Relaxed point defects in La2Pd2O7 (Fd-3m)

Each is one defect in a periodic cell, named by the atoms that it adds and removes. Nearby atoms may have rearranged, and its site needn't be the most stable one. Unless it was free, the lattice is the bulk crystal's, which may come from another functional.

One O vacancy (La16O55Pd16, charge +2), loosely relaxed in r2SCAN:
87
Lattice="0 10.5084 0 -10.5084 0 0 0 0 10.5084" pbc="T T T"
Pd -2.609 2.622 0.002
La -5.248 5.246 0
Pd -7.882 7.892 0.001
La -2.585 7.859 0.018
O -1.303 3.935 0.833
O -6.584 9.265 0.823
O -9.113 1.315 1.308
O -1.757 1.311 1.312
O -3.951 3.484 1.313
O -9.206 4.424 1.304
O -7.031 6.568 1.311
O -3.937 6.567 1.309
O -0.831 6.564 1.315
O -9.209 8.713 1.317
O -3.954 9.657 1.311
O -6.578 3.879 1.812
O -1.305 9.195 1.797
Pd -2.61 0.002 2.621
La -10.498 2.626 2.627
Pd -7.882 5.243 2.622
La -2.588 5.276 2.607
La -5.247 7.886 2.619
Pd -0.006 7.863 2.636
Pd -5.216 2.723 2.724
La -8.053 10.41 2.721
O -3.955 1.311 3.473
O -9.183 6.56 3.46
O -1.307 0.828 3.939
O -6.585 1.802 3.868
O -8.734 3.936 3.934
O -1.316 3.929 3.93
O -6.564 6.085 3.934
O -1.312 7.027 3.944
O -6.578 9.201 3.932
O -3.468 9.199 3.934
O -4.379 3.983 3.982
O -9.692 9.157 3.975
O -9.209 1.306 4.417
O -3.94 6.57 4.407
La -5.246 0.005 5.246
Pd -7.882 2.622 5.24
La -2.586 2.607 5.274
Pd -5.259 5.26 5.26
La -0.003 5.254 5.252
La -7.86 7.861 5.273
Pd -2.629 7.88 5.253
Pd -0.006 10.497 5.27
O -6.565 3.934 6.09
O -1.312 9.188 6.106
O -7.03 1.313 6.563
O -3.937 1.314 6.566
O -0.83 1.309 6.569
O -9.183 3.467 6.559
O -3.943 4.415 6.573
O -9.187 6.564 6.566
O -6.068 6.566 6.566
O -1.788 6.566 6.566
O -3.939 8.724 6.562
O -9.183 9.672 6.572
O -1.315 3.942 7.034
O -6.563 9.199 7.048
Pd -7.88 0.003 7.889
La -2.585 0.015 7.858
La -5.25 2.623 7.889
Pd -0.005 2.636 7.862
La -7.857 5.267 7.865
Pd -2.629 5.253 7.881
Pd -5.259 7.873 7.872
La -0.002 7.878 7.877
O -9.204 1.321 8.706
O -3.943 6.56 8.716
O -4.378 9.15 9.149
O -1.301 1.793 9.198
O -6.577 3.929 9.205
O -3.465 3.934 9.2
O -9.69 3.979 9.154
O -1.315 6.1 9.191
O -6.565 7.043 9.198
O -8.733 9.198 9.196
O -1.313 9.201 9.204
O -6.578 0.814 9.255
O -3.949 1.31 9.646
O -9.183 6.572 9.664
La -8.049 2.727 10.408
Pd -5.216 10.41 10.409
Pd -0.006 5.271 10.497
La -10.495 10.506 10.503

One La vacancy (La15O56Pd16, charge -3), loosely relaxed in r2SCAN:
87
Lattice="0 10.5084 0 -10.5084 0 0 0 0 10.5084" pbc="T T T"
La -5.251 5.255 -0.001
La -2.483 8.025 0.095
O -1.356 3.983 0.831
O -6.525 9.152 0.832
O -9.222 1.29 1.284
O -6.127 1.301 1.296
O -3.973 3.491 1.323
O -9.208 4.38 1.295
O -7.016 6.535 1.322
O -3.919 6.591 1.297
O -1.911 1.383 1.378
O -0.823 6.529 1.355
O -9.125 8.598 1.377
O -3.979 9.685 1.356
O -6.59 3.918 1.762
O -1.378 9.129 1.916
La -0.095 2.49 2.486
La -8.02 10.415 2.485
Pd -5.294 2.619 2.615
Pd -7.89 5.215 2.614
La -2.632 5.258 2.624
La -5.252 7.877 2.626
Pd -2.658 0.001 2.66
Pd -10.506 7.849 2.658
O -3.972 1.325 3.48
O -9.183 6.535 3.481
O -6.592 1.757 3.913
O -8.751 3.916 3.912
O -4.433 3.937 3.935
O -1.308 3.921 3.922
O -6.571 6.074 3.935
O -6.581 9.207 3.923
O -1.355 0.827 3.978
O -1.324 7.016 3.971
O -9.681 9.152 3.978
O -3.492 9.184 3.972
O -9.207 1.301 4.372
O -3.936 6.572 4.426
Pd -7.889 2.62 5.211
Pd -10.506 0.001 5.251
La -5.247 0.007 5.257
La -2.632 2.624 5.257
Pd -5.253 5.255 5.251
La 0.001 5.254 5.251
La -7.876 7.88 5.251
Pd -2.615 7.893 5.29
O -6.569 3.939 6.079
O -1.297 9.21 6.133
O -7.015 1.329 6.531
O -0.822 1.357 6.526
O -9.18 3.493 6.532
O -9.15 9.682 6.524
O -3.915 1.302 6.587
O -3.935 4.437 6.568
O -9.203 6.589 6.581
O -6.07 6.574 6.569
O -1.755 6.595 6.59
O -3.913 8.75 6.591
O -1.322 3.976 7.023
O -6.532 9.188 7.022
Pd -7.848 0.004 7.843
Pd -10.507 2.662 7.845
La -5.247 2.627 7.872
La -7.877 5.258 7.875
Pd -2.616 5.297 7.888
Pd -5.214 7.895 7.89
La -2.484 0.094 8.019
La -10.411 8.022 8.018
O -9.13 1.379 8.59
O -3.917 6.593 8.74
O -6.526 0.825 9.147
O -1.379 1.91 9.125
O -9.681 3.982 9.148
O -8.595 9.129 9.124
O -6.586 3.918 9.203
O -3.491 3.976 9.18
O -1.298 6.13 9.207
O -6.532 7.015 9.181
O -4.377 9.211 9.209
O -1.284 9.222 9.22
O -3.978 1.36 9.675
O -9.148 6.53 9.674
La -8.022 2.484 10.407
Pd -5.253 0.002 10.506
Pd -2.657 2.664 10.505
Pd -10.506 5.256 10.505
Pd -7.845 7.851 10.504

One La vacancy (La15O56Pd16, charge -2, atomic moments summing to 0.9 μB), loosely relaxed in r2SCAN:
87
Lattice="0 10.5084 0 -10.5084 0 0 0 0 10.5084" pbc="T T T"
La -2.495 8.013 0.077
O -1.35 3.977 0.828
O -6.531 9.158 0.828
O -9.261 1.246 1.244
O -6.129 1.301 1.296
O -3.972 3.484 1.315
O -9.207 4.379 1.297
O -7.023 6.536 1.315
O -0.822 6.535 1.349
O -3.917 6.59 1.296
O -3.973 9.686 1.348
O -1.924 1.404 1.401
O -9.104 8.582 1.401
O -6.592 3.916 1.77
O -1.389 9.119 1.931
La -0.075 2.503 2.499
La -8.005 10.432 2.499
Pd -5.293 2.617 2.616
Pd -7.89 5.215 2.616
La -2.628 5.251 2.626
La -5.256 7.88 2.625
Pd -2.653 0.002 2.652
Pd -10.507 7.855 2.653
O -3.97 1.316 3.47
O -9.191 6.538 3.47
O -6.592 1.76 3.915
O -8.748 3.916 3.915
O -4.432 3.935 3.934
O -1.301 3.922 3.92
O -6.572 6.076 3.934
O -6.586 9.206 3.92
O -1.349 0.825 3.974
O -1.319 7.027 3.967
O -9.682 9.158 3.974
O -3.481 9.19 3.967
O -9.206 1.301 4.373
O -3.935 6.573 4.421
Pd -7.889 2.619 5.214
La -2.625 2.631 5.25
Pd -10.507 0.001 5.252
La -5.254 0 5.25
La -10.507 5.255 5.251
Pd -5.252 5.256 5.252
La -7.877 7.882 5.25
Pd -2.617 7.891 5.29
O -6.57 3.938 6.081
O -1.299 9.209 6.131
O -7.023 1.321 6.537
O -0.823 1.352 6.529
O -9.187 3.485 6.537
O -9.155 9.685 6.529
O -3.919 1.305 6.581
O -3.932 4.435 6.569
O -9.203 6.59 6.584
O -6.073 6.575 6.569
O -1.757 6.595 6.589
O -3.914 8.752 6.589
O -1.313 3.973 7.034
O -6.535 9.194 7.034
Pd -7.852 0 7.851
La -5.249 2.634 7.878
Pd -10.507 2.655 7.851
La -7.873 5.258 7.879
Pd -2.615 5.295 7.888
Pd -5.212 7.892 7.888
La -2.5 0.078 8.005
La -10.43 8.01 8.007
O -9.117 1.391 8.573
O -3.914 6.594 8.734
O -1.401 1.929 9.103
O -8.579 9.107 9.104
O -6.531 0.826 9.155
O -6.588 3.919 9.207
O -9.683 3.976 9.155
O -3.48 3.975 9.189
O -1.298 6.132 9.207
O -6.533 7.028 9.189
O -4.377 9.209 9.207
O -1.244 9.266 9.261
O -3.975 1.353 9.674
O -9.155 6.533 9.674
La -8.01 2.498 10.424
Pd -5.253 0.001 10.506
Pd -2.654 2.655 10.506
Pd -10.506 5.255 10.506
La -5.254 5.254 10.504
Pd -7.852 7.854 10.507

One Pd vacancy (La16O56Pd15, charge -4), loosely relaxed in r2SCAN:
87
Lattice="0 10.5084 0 -10.5084 0 0 0 0 10.5084" pbc="T T T"
La -10.505 0.001 0.002
Pd -5.253 -0.001 0
La -7.87 2.64 0.005
Pd -2.62 2.622 0
La -5.253 5.256 0.002
Pd 0.001 5.254 0
Pd -7.884 7.886 0
O -1.326 3.947 0.849
O -6.559 9.18 0.849
O -9.198 1.309 1.309
O -6.162 1.288 1.291
O -1.768 1.309 1.309
O -3.963 3.448 1.253
O -9.22 4.345 1.291
O -7.059 6.544 1.254
O -3.943 6.565 1.291
O -0.839 6.564 1.324
O -9.197 8.738 1.309
O -3.944 9.668 1.324
O -6.551 3.957 1.786
O -1.306 9.202 1.775
La -7.867 0.004 2.639
Pd -2.621 0 2.622
La -10.503 2.637 2.642
Pd -5.213 2.601 2.599
Pd -7.909 5.295 2.6
Pd 0.001 7.887 2.622
La -2.723 5.256 2.723
La -5.253 7.778 2.727
O -3.964 1.254 3.441
O -9.255 6.543 3.442
O -4.277 3.821 3.816
O -6.69 6.23 3.82
O -1.329 0.841 3.949
O -1.291 3.944 3.946
O -9.666 9.18 3.948
O -6.563 9.217 3.945
O -6.55 1.779 3.958
O -8.728 3.957 3.958
O -1.253 7.058 3.963
O -3.449 9.253 3.962
O -9.217 1.289 4.345
O -3.816 6.688 4.28
Pd -2.598 7.909 5.212
La -5.251 0.002 5.255
Pd 0.001 0 5.254
Pd -7.907 2.599 5.295
La -2.73 2.728 5.255
La -10.507 5.255 5.257
La -7.785 7.782 5.255
O -6.688 3.817 6.229
O -1.288 9.219 6.165
O -7.059 1.254 6.545
O -9.252 3.449 6.546
O -3.943 1.292 6.564
O -0.84 1.329 6.559
O -9.216 6.564 6.564
O -1.78 6.551 6.551
O -3.955 8.728 6.55
O -9.179 9.668 6.56
O -3.821 4.278 6.693
O -6.229 6.691 6.689
O -1.254 3.965 7.067
O -6.541 9.255 7.066
La -5.253 2.722 7.784
La -7.781 5.256 7.779
Pd -7.885 -0.001 7.887
Pd 0 2.622 7.887
Pd -2.6 5.214 7.909
Pd -5.294 7.91 7.909
La -0.002 7.866 7.868
La -2.638 10.506 7.865
O -9.201 1.306 8.732
O -3.957 6.552 8.722
O -6.564 0.84 9.185
O -1.308 1.768 9.2
O -9.666 3.945 9.184
O -6.565 3.944 9.218
O -1.288 6.163 9.218
O -8.738 9.198 9.2
O -4.343 9.22 9.217
O -1.307 9.2 9.201
O -3.448 3.964 9.255
O -6.543 7.059 9.254
O -3.946 1.327 9.661
O -9.179 6.56 9.661
La -2.641 7.868 10.506

One Pd vacancy (La16O56Pd15, charge -3, atomic moments summing to 0.9 μB), loosely relaxed in r2SCAN:
87
Lattice="0 10.5084 0 -10.5084 0 0 0 0 10.5084" pbc="T T T"
La -10.507 0 0
Pd -5.253 0 0.001
La -7.869 2.639 0
Pd -2.619 2.619 0.001
Pd 0.001 5.254 0
Pd -7.888 7.888 0.001
O -1.322 3.942 0.847
O -6.564 9.185 0.847
O -9.195 1.313 1.311
O -6.151 1.292 1.296
O -1.769 1.309 1.31
O -3.963 3.447 1.253
O -9.216 4.357 1.296
O -7.059 6.544 1.253
O -3.942 6.563 1.296
O -0.84 6.565 1.321
O -9.199 8.738 1.309
O -3.942 9.668 1.321
O -6.549 3.958 1.788
O -1.307 9.2 1.778
La -7.872 0.002 2.638
Pd -2.621 0 2.62
La -10.507 2.635 2.64
Pd -5.216 2.604 2.6
Pd -7.903 5.292 2.6
Pd 0.001 7.886 2.62
La -2.698 5.246 2.695
La -5.259 7.807 2.697
O -3.966 1.254 3.439
O -9.254 6.541 3.439
O -4.265 3.814 3.812
O -6.696 6.244 3.814
O -1.323 0.838 3.945
O -1.294 3.943 3.944
O -9.67 9.185 3.944
O -6.564 9.214 3.944
O -6.551 1.782 3.955
O -8.724 3.956 3.955
O -1.257 7.058 3.964
O -3.449 9.25 3.964
O -3.809 6.695 4.273
O -9.211 1.296 4.362
Pd -2.602 7.905 5.222
Pd -10.507 0.001 5.255
La -5.253 0 5.254
Pd -7.903 2.604 5.286
La -2.705 2.706 5.253
La 0 5.253 5.254
La -7.807 7.806 5.254
O -1.295 9.212 6.148
O -6.693 3.812 6.233
O -7.056 1.258 6.545
O -9.249 3.451 6.544
O -3.941 1.294 6.566
O -0.839 1.324 6.564
O -9.215 6.565 6.564
O -1.782 6.552 6.553
O -3.954 8.726 6.553
O -9.184 9.669 6.564
O -3.814 4.265 6.696
O -6.242 6.696 6.694
O -1.253 3.967 7.07
O -6.54 9.255 7.07
La -5.246 2.698 7.817
La -7.807 5.263 7.813
Pd -7.887 0.001 7.887
Pd -10.506 2.621 7.886
Pd -2.604 5.217 7.907
Pd -5.29 7.904 7.908
La -0.001 7.872 7.873
La -2.632 10.505 7.873
O -9.199 1.308 8.731
O -3.958 6.549 8.721
O -6.565 0.839 9.188
O -1.307 1.772 9.2
O -9.668 3.943 9.187
O -6.565 3.943 9.21
O -1.292 6.15 9.213
O -8.736 9.2 9.2
O -4.357 9.217 9.213
O -1.309 9.197 9.2
O -3.446 3.963 9.256
O -6.544 7.062 9.255
O -3.942 1.322 9.662
O -9.185 6.565 9.662
La -5.255 5.252 10.507
La -2.636 7.872 10.506

One interstitial O atom (La16O57Pd16, charge -2), loosely relaxed in r2SCAN:
89
Lattice="0 10.5084 0 -10.5084 0 0 0 0 10.5084" pbc="T T T"
Pd -2.626 2.616 0
Pd -7.893 7.881 0
La -5.237 5.277 0.171
O -1.335 3.953 0.842
O -6.557 9.174 0.844
O -3.704 6.829 1.123
O -9.183 1.328 1.333
O -6.098 1.28 1.308
O -1.775 1.303 1.301
O -3.946 3.385 1.316
O -9.226 4.407 1.308
O -7.124 6.561 1.317
O -0.83 6.579 1.293
O -9.206 8.733 1.301
O -3.928 9.677 1.296
O -1.284 9.223 1.764
O -6.783 3.724 1.851
O -5.052 5.453 2.42
La -0.028 2.657 2.61
La -2.791 5.274 2.615
La -5.235 7.721 2.616
Pd -0.012 7.882 2.613
La -7.854 10.482 2.609
Pd -2.626 10.495 2.613
Pd -5.287 2.583 2.658
Pd -7.925 5.22 2.659
O -3.937 1.279 3.469
O -9.229 6.57 3.47
O -1.309 0.837 3.933
O -1.349 3.961 3.92
O -1.336 7.038 3.93
O -9.672 9.197 3.933
O -6.55 9.165 3.924
O -3.469 9.174 3.932
O -6.589 1.73 3.962
O -8.777 3.919 3.962
O -4.481 3.726 4.152
O -6.779 6.029 4.151
O -9.193 1.315 4.389
O -3.946 6.561 4.499
Pd -10.497 0.011 5.241
La -2.616 2.629 5.243
La -0.028 5.269 5.227
La -7.877 7.891 5.244
La -5.238 10.483 5.229
Pd -7.895 2.613 5.266
Pd -5.288 5.22 5.297
Pd -2.627 7.88 5.267
O -6.59 3.918 6.148
O -1.295 9.213 6.088
O -7.019 1.316 6.566
O -3.961 1.327 6.557
O -0.825 1.326 6.553
O -9.192 3.488 6.566
O -3.937 4.406 6.598
O -9.183 6.546 6.556
O -6.1 6.571 6.6
O -1.773 6.581 6.578
O -3.926 8.735 6.58
O -9.178 9.683 6.55
O -1.311 3.941 7.039
O -6.563 9.197 7.042
La -2.611 0.041 7.846
La -10.464 7.903 7.841
Pd -7.87 0.011 7.87
Pd -10.496 2.636 7.87
La -5.236 2.657 7.91
La -7.852 5.272 7.909
Pd -2.623 5.26 7.886
Pd -5.244 7.884 7.889
O -9.184 1.324 8.706
O -3.922 6.582 8.71
O -1.266 6.103 9.147
O -1.191 9.319 9.075
O -6.563 0.841 9.19
O -1.295 1.794 9.178
O -9.664 3.942 9.19
O -6.541 3.968 9.236
O -3.467 3.955 9.219
O -6.554 7.041 9.219
O -8.713 9.214 9.179
O -4.398 9.233 9.155
O -3.928 1.305 9.653
O -9.203 6.58 9.653
La -2.526 7.954 10.369
La -10.478 0.032 10.502
La -7.874 2.63 10.493
Pd -0.004 5.262 10.505
Pd -5.243 10.5 10.506

One interstitial La atom (La17O56Pd16, charge +3), loosely relaxed in r2SCAN:
89
Lattice="0 10.5084 0 -10.5084 0 0 0 0 10.5084" pbc="T T T"
La -7.861 2.646 0.011
Pd -2.636 2.65 0.01
Pd -7.857 7.872 0.01
O -1.292 3.96 0.783
O -6.544 9.212 0.784
O -0.717 6.741 1.137
O -3.764 9.791 1.137
O -6.094 1.201 1.332
O -9.171 1.336 1.32
O -1.761 1.362 1.315
O -9.306 4.412 1.331
O -3.895 6.613 1.269
O -9.147 8.745 1.315
O -4.01 3.471 1.385
O -7.037 6.497 1.383
O -1.23 9.278 1.774
O -6.808 3.699 1.954
La -2.152 5.456 2.421
La -5.046 8.358 2.425
Pd -2.556 0.039 2.609
La -5.266 5.243 2.641
Pd -10.47 7.951 2.609
Pd -5.314 2.412 2.686
La -0.026 2.564 2.66
Pd -8.096 5.193 2.686
La -7.944 10.48 2.656
O -3.96 1.201 3.467
O -9.308 6.547 3.467
O -1.364 3.985 3.892
O -1.296 7.097 3.918
O -6.522 9.144 3.894
O -3.409 9.216 3.921
O -1.327 0.844 3.975
O -6.624 1.639 3.995
O -8.868 3.883 3.995
O -9.664 9.179 3.975
O -4.583 3.699 4.182
O -6.811 5.924 4.182
O -9.214 1.291 4.442
O -4.011 6.499 4.412
La -2.64 2.644 5.236
La -7.865 7.866 5.238
Pd -2.636 7.872 5.231
Pd -7.923 2.584 5.294
La -0.03 5.22 5.314
La -5.287 10.482 5.318
Pd -0.009 10.498 5.272
Pd -5.315 5.193 5.469
O -1.328 9.178 6.083
O -6.624 3.882 6.24
O -3.949 1.335 6.546
O -9.175 6.556 6.545
O -1.762 6.564 6.519
O -3.943 8.745 6.519
O -7.073 1.293 6.587
O -0.835 1.314 6.566
O -9.216 3.435 6.585
O -9.194 9.673 6.566
O -3.961 4.413 6.68
O -6.096 6.547 6.681
O -1.329 3.905 7.038
O -6.602 9.179 7.037
La -2.59 0.044 7.835
Pd -2.557 5.272 7.842
La -10.461 7.917 7.836
Pd -5.236 7.951 7.843
La -5.286 2.565 7.91
Pd -0.01 2.608 7.89
La -7.944 5.219 7.907
Pd -7.899 10.498 7.891
O -3.766 6.742 8.6
O -9.194 1.314 8.714
O -1.23 6.107 9.11
O -1.258 9.249 9.139
O -4.4 9.278 9.11
O -6.602 0.843 9.209
O -1.33 1.799 9.21
O -9.664 3.905 9.208
O -6.521 3.988 9.241
O -3.41 3.963 9.178
O -6.547 7.098 9.175
O -8.709 9.179 9.212
O -3.942 1.362 9.643
O -9.145 6.565 9.642
La -5.052 5.459 10.032
Pd -5.235 0.039 10.437
Pd -10.469 5.272 10.436
La -2.535 7.972 10.416
La -10.462 0.047 10.473

One interstitial La atom (La17O56Pd16, charge +2, atomic moments summing to 0.9 μB), loosely relaxed in r2SCAN:
89
Lattice="0 10.5084 0 -10.5084 0 0 0 0 10.5084" pbc="T T T"
La -7.866 2.641 0.011
Pd -2.636 2.653 0.009
Pd -7.855 7.872 0.009
O -1.293 3.962 0.784
O -6.543 9.212 0.786
O -0.719 6.739 1.14
O -3.768 9.787 1.14
O -6.103 1.201 1.322
O -9.177 1.332 1.322
O -1.76 1.364 1.316
O -9.306 4.404 1.321
O -3.897 6.61 1.273
O -9.144 8.747 1.316
O -4.005 3.484 1.377
O -7.026 6.501 1.376
O -1.232 9.276 1.766
O -6.811 3.697 1.95
La -2.156 5.456 2.42
La -5.046 8.352 2.422
Pd -2.556 0.038 2.609
Pd -10.47 7.951 2.609
Pd -5.312 2.41 2.683
La -0.023 2.569 2.66
Pd -8.098 5.195 2.682
La -5.276 5.233 2.652
La -7.94 10.484 2.655
O -3.954 1.202 3.471
O -9.306 6.553 3.471
O -1.366 3.986 3.891
O -1.296 7.094 3.917
O -6.521 9.143 3.895
O -3.412 9.214 3.92
O -1.327 0.848 3.975
O -6.626 1.639 3.998
O -8.868 3.881 3.998
O -9.659 9.18 3.975
O -4.581 3.697 4.184
O -6.812 5.927 4.184
O -9.217 1.289 4.438
O -4.007 6.502 4.406
La -2.644 2.646 5.238
La -7.867 7.86 5.242
Pd -2.636 7.872 5.23
Pd -7.928 2.579 5.3
La -0.028 5.219 5.309
La -5.286 10.486 5.315
Pd -0.009 10.498 5.271
Pd -5.312 5.196 5.472
O -1.328 9.179 6.086
O -6.625 3.882 6.24
O -3.949 1.332 6.549
O -9.181 6.554 6.549
O -1.76 6.563 6.517
O -3.944 8.747 6.518
O -7.064 1.289 6.591
O -0.839 1.317 6.564
O -9.22 3.444 6.589
O -9.191 9.669 6.564
O -3.95 4.403 6.68
O -6.105 6.557 6.681
O -1.327 3.906 7.036
O -6.602 9.181 7.035
La -2.59 0.043 7.836
Pd -2.555 5.27 7.844
La -10.463 7.918 7.837
Pd -5.237 7.953 7.844
La -5.284 2.569 7.906
Pd -0.01 2.61 7.891
La -7.939 5.222 7.905
Pd -7.898 10.497 7.891
O -3.769 6.739 8.601
O -9.194 1.314 8.715
O -1.233 6.121 9.113
O -1.259 9.249 9.141
O -4.387 9.274 9.113
O -6.602 0.848 9.206
O -1.329 1.794 9.211
O -9.659 3.905 9.205
O -6.521 3.987 9.244
O -3.412 3.965 9.179
O -6.545 7.096 9.177
O -8.713 9.179 9.212
O -3.943 1.363 9.642
O -9.144 6.564 9.642
La -5.051 5.46 10.037
Pd -5.237 0.037 10.435
Pd -10.47 5.27 10.434
La -2.54 7.966 10.421
La -10.463 0.045 10.473

One interstitial Pd atom (La16O56Pd17, charge +3, atomic moments summing to 0.9 μB), loosely relaxed in r2SCAN:
89
Lattice="0 10.5084 0 -10.5084 0 0 0 0 10.5084" pbc="T T T"
O -1.313 3.941 0.819
O -6.566 9.196 0.82
O -6.07 1.243 1.242
O -3.871 3.45 1.246
O -9.265 4.436 1.241
O -7.06 6.638 1.248
O -9.178 1.329 1.327
O -1.764 1.315 1.307
O -3.958 6.551 1.327
O -0.854 6.567 1.309
O -9.193 8.743 1.307
O -3.941 9.654 1.309
O -1.315 9.194 1.76
O -6.576 3.933 1.918
Pd -5.071 2.443 2.436
Pd -8.066 5.437 2.435
La -0.048 2.601 2.588
La -2.579 5.283 2.586
La -5.225 7.93 2.588
Pd -0.027 7.911 2.606
La -7.906 10.459 2.585
Pd -2.597 10.481 2.606
O -3.876 1.255 3.417
O -9.253 6.633 3.416
O -1.31 0.821 3.936
O -6.565 1.907 3.933
O -8.601 3.945 3.933
Pd -6.576 3.933 3.941
O -4.548 3.933 3.94
O -1.314 3.941 3.935
O -6.569 5.961 3.945
O -1.314 7.057 3.936
O -9.687 9.198 3.935
O -6.568 9.193 3.938
O -3.451 9.194 3.937
O -3.883 6.624 4.446
O -9.253 1.255 4.452
La -2.572 2.598 5.284
La -0.05 5.285 5.28
La -7.913 7.934 5.289
Pd -2.6 7.908 5.267
La -5.223 10.459 5.283
Pd -0.029 10.479 5.267
Pd -8.074 2.435 5.444
Pd -5.071 5.438 5.433
O -6.568 3.94 5.964
O -1.314 9.194 6.123
O -3.954 1.33 6.543
O -9.18 6.552 6.545
O -7.06 1.239 6.627
O -0.857 1.312 6.566
O -9.27 3.449 6.626
O -3.866 4.44 6.624
O -6.068 6.642 6.624
O -1.763 6.568 6.563
O -3.94 8.744 6.563
O -9.196 9.652 6.567
O -1.314 3.943 7.062
O -6.565 9.194 7.062
La -5.221 2.597 7.928
Pd -0.031 2.616 7.906
La -7.911 5.288 7.928
Pd -2.599 5.27 7.904
Pd -5.238 7.909 7.905
La -0.004 7.886 7.886
Pd -7.891 10.476 7.908
La -2.623 10.503 7.885
O -9.196 1.312 8.728
O -3.943 6.565 8.731
O -6.566 0.818 9.189
O -1.314 1.75 9.191
O -9.691 3.942 9.188
O -6.568 3.94 9.189
O -3.45 3.943 9.19
O -1.315 6.122 9.192
O -6.566 7.058 9.19
O -8.759 9.194 9.192
O -4.386 9.193 9.192
O -1.317 9.191 9.195
O -3.942 1.316 9.643
O -9.191 6.567 9.644
La -7.914 2.592 10.446
Pd -2.598 2.617 10.475
La -5.225 5.286 10.453
Pd -0.028 5.267 10.475
Pd -7.89 7.913 10.474
La -2.627 7.882 10.499
Pd -5.241 10.48 10.475
La -0.003 10.505 10.496

O in place of one La atom (La15O57Pd16, charge +1), loosely relaxed in r2SCAN:
88
Lattice="0 10.5084 0 -10.5084 0 0 0 0 10.5084" pbc="T T T"
Pd -5.261 0.006 0.004
Pd -2.636 2.645 0.005
Pd -10.503 5.248 0.003
Pd -7.867 7.874 0.007
O -10.284 0.177 0.115
La -2.511 7.997 0.064
O -1.321 3.952 0.849
O -9.557 0.941 0.922
O -6.559 9.189 0.851
O -6.158 1.309 1.308
O -3.967 3.47 1.296
O -9.201 4.351 1.309
O -7.04 6.543 1.296
O -0.825 6.544 1.343
O -3.927 6.581 1.299
O -3.965 9.684 1.343
O -1.905 1.414 1.405
O -9.097 8.604 1.406
O -6.601 3.908 1.777
O -1.324 9.186 1.901
Pd -2.637 0.005 2.641
Pd -5.286 2.618 2.617
La -0.055 2.558 2.559
Pd -7.891 5.221 2.617
La -2.634 5.253 2.624
Pd -10.506 7.873 2.641
La -5.252 7.873 2.625
La -7.942 10.459 2.568
O -3.969 1.301 3.459
O -9.208 6.54 3.458
O -6.598 1.764 3.909
O -8.742 3.908 3.907
O -4.424 3.931 3.93
O -1.265 3.877 3.877
O -6.578 6.085 3.93
O -1.314 7.044 3.947
O -6.628 9.241 3.882
O -3.466 9.194 3.948
O -1.323 0.839 3.951
O -9.668 9.187 3.95
O -9.2 1.308 4.343
O -3.936 6.571 4.422
Pd -10.504 0.004 5.248
Pd -7.891 2.617 5.221
La -2.633 2.626 5.249
Pd -5.255 5.253 5.252
La -0.014 5.261 5.259
La -7.884 7.872 5.252
Pd -2.616 7.893 5.281
La -5.242 10.491 5.265
O -6.577 3.93 6.091
O -1.297 9.212 6.115
O -7.041 1.297 6.543
O -0.826 1.345 6.544
O -9.21 3.468 6.542
O -9.164 9.683 6.546
O -3.929 1.305 6.571
O -3.933 4.43 6.57
O -9.207 6.576 6.569
O -6.078 6.575 6.572
O -1.765 6.582 6.58
O -3.924 8.742 6.583
O -1.312 3.95 7.061
O -6.559 9.197 7.062
Pd -7.869 0.006 7.878
Pd -10.503 2.64 7.877
La -5.252 2.625 7.87
La -7.885 5.257 7.867
Pd -2.613 5.285 7.892
Pd -5.224 7.897 7.895
La -2.519 0.054 7.986
La -10.459 7.984 7.982
O -9.12 1.389 8.605
O -3.921 6.588 8.722
O -6.562 0.847 9.191
O -1.338 1.897 9.18
O -9.663 3.947 9.19
O -6.624 3.887 9.238
O -3.465 3.952 9.195
O -1.296 6.11 9.212
O -6.559 7.048 9.197
O -8.613 9.174 9.184
O -4.398 9.214 9.213
O -1.304 9.202 9.198
O -3.966 1.347 9.677
O -9.163 6.544 9.676
La -7.932 2.578 10.464
La -5.24 5.272 10.489
